Relaxed surfaces of ZrSTe (C2/m)

Miller indices refer to the conventional cell with roughly a = 14.0 Å, b = 3.8 Å, c = 6.6 Å, beta = 113.1°. A slab's termination, or an adsorbate's site, needn't be the most stable one. Unless it was free, the lattice is the bulk crystal's, which may come from another functional.

A (100) slab (4 S, 4 Te and 4 Zr atoms), relaxed in r2SCAN+rVV10:
12
Lattice="3.8413 0 0 0 6.612 0 0 0 25.1396" pbc="T T F"
Te 0 4.694 7.487
S 1.921 1.322 7.958
Zr 0 0.352 9.316
Zr 1.921 3.477 9.332
S 0 2.508 10.693
Te 1.921 5.747 11.161
Te 1.921 1.933 13.978
S 0 5.172 14.447
Zr 0 0.717 15.823
Zr 1.921 4.203 15.808
S 1.921 6.358 17.182
Te 0 2.987 17.652
